Relaxed structures from a DFT study of the aqueous cleavage of the Ge-O bond of GeCl2(OH)-OGeH3 (a cluster model of GeO2) by OH⁻; 3 further explicit waters

They can include metastable forms and fragments. Learned potentials proposed many of the starting structures.

The reactants' complex (2 Cl, 2 Ge, 11 H and 6 O atoms, charge -1, singlet), relaxed in B3LYP-D4 in a continuum of water:
21
pbc="F F F"
O 0.825 -1.638 -0.466
Ge 0.42 -1.196 1.126
Cl 1.755 -2.103 2.626
Cl -1.584 -1.896 1.707
O 0.441 0.546 1.454
Ge 0.425 1.464 3.044
O -2.294 0.649 -1.669
O 1.773 0.181 -2.172
O 0.065 1.979 -0.898
O -1.19 -1.882 -2.194
H -1.493 1.155 -1.403
H 1.871 1.476 3.559
H -0.53 0.719 3.987
H -0.081 2.852 2.636
H -1.954 -0.253 -1.865
H 1.453 -0.106 -3.041
H 1.445 -0.516 -1.534
H 0.172 1.563 -0.014
H 0.687 1.458 -1.457
H -0.45 -1.842 -1.522
H -1.756 -2.612 -1.903

The products' complex (2 Cl, 2 Ge, 11 H and 6 O atoms, charge -1, singlet), relaxed in B3LYP-D4 in a continuum of water:
21
pbc="F F F"
O -0.728 -3.01 -2.428
Ge -0.058 -1.717 -1.387
Cl -1.74 -2.478 0.402
Cl 1.417 -1 -2.906
O 0.667 2.001 -0.504
Ge -0.329 3.29 0.318
O -0.908 -0.131 -1.308
O 1.21 -2.125 -0.176
O -0.462 -0.32 2.614
O 1.919 0.262 1.223
H -1.435 -3.478 -1.952
H -1.099 4.061 -0.769
H 0.717 4.164 1.02
H -1.285 2.603 1.307
H -1.644 -0.189 -0.674
H 1.834 -0.569 0.711
H 0.794 -2.566 0.585
H -0.888 -0.942 1.997
H 0.385 -0.086 2.169
H 1.544 0.947 0.617
H 0.091 1.284 -0.858

An intermediate (2 Cl, 2 Ge, 11 H and 6 O atoms, charge -1, singlet), relaxed in B3LYP-D4 in a continuum of water:
21
pbc="F F F"
O 2.145 -0.987 2.219
Ge 0.813 -0.69 1.05
Cl 0.042 1.11 2.616
Cl 1.464 -2.473 -0.224
O 1.006 0.54 -0.222
Ge 2.431 0.732 -1.359
O -0.835 -1.397 1.254
O -2.422 2.192 0.7
O -1.413 0.917 -1.563
O -2.329 -1.681 -1.062
H 2.082 -0.339 2.942
H 3.682 0.218 -0.635
H 2.467 2.245 -1.612
H 2.111 -0.066 -2.631
H -1.358 -0.824 1.841
H -2.136 1.765 -0.141
H -1.72 1.943 1.329
H -0.531 0.819 -1.139
H -1.792 0.01 -1.51
H -1.796 -1.678 -0.233
H -1.914 -2.355 -1.621

An intermediate (2 Cl, 2 Ge, 11 H and 6 O atoms, charge -1, singlet), relaxed in B3LYP-D4 in a continuum of water:
21
pbc="F F F"
O -1.682 0.115 -1.911
Ge 0.054 -0.173 -1.377
Cl 0.708 1.343 -3.278
Cl 0.301 -2.087 -2.681
O -0.412 -1.002 0.181
Ge -2.066 -1.588 0.628
O 1.822 -0.112 -0.887
O 1.217 -0.81 2.287
O -0.176 1.706 -0.33
O 1.417 1.852 1.795
H -1.682 0.433 -2.827
H -2.584 -2.53 -0.47
H -2.993 -0.377 0.828
H -1.835 -2.339 1.952
H 2.317 0.324 -1.597
H 2.042 -1.277 2.087
H 0.643 -0.94 1.481
H 0.441 1.797 0.458
H 0.055 2.428 -0.938
H 1.406 0.898 2.072
H 1.007 2.337 2.527

An intermediate (2 Cl, 2 Ge, 11 H and 6 O atoms, charge -1, singlet), relaxed in B3LYP-D4 in a continuum of water:
21
pbc="F F F"
O -0.011 -1.694 -0.258
Ge -0.916 -0.651 0.985
Cl -2.058 0.868 2.513
Cl -2.218 -2.444 1.785
O 0.179 0.988 0.387
Ge 1.95 1.283 0.834
O -2.145 -0.184 -0.326
O 0.409 -0.882 2.255
O 0.965 -0.714 -2.567
O -0.763 1.388 -2.108
H 0.674 -2.211 0.19
H 2.728 -0.007 0.562
H 2.35 2.423 -0.116
H 1.939 1.711 2.301
H 0.745 -1.354 -3.259
H 0.095 -0.542 3.106
H -0.061 1.283 -0.533
H -2.873 0.3 0.093
H 0.62 -1.114 -1.722
H -1.455 0.852 -1.654
H -0.153 0.701 -2.468
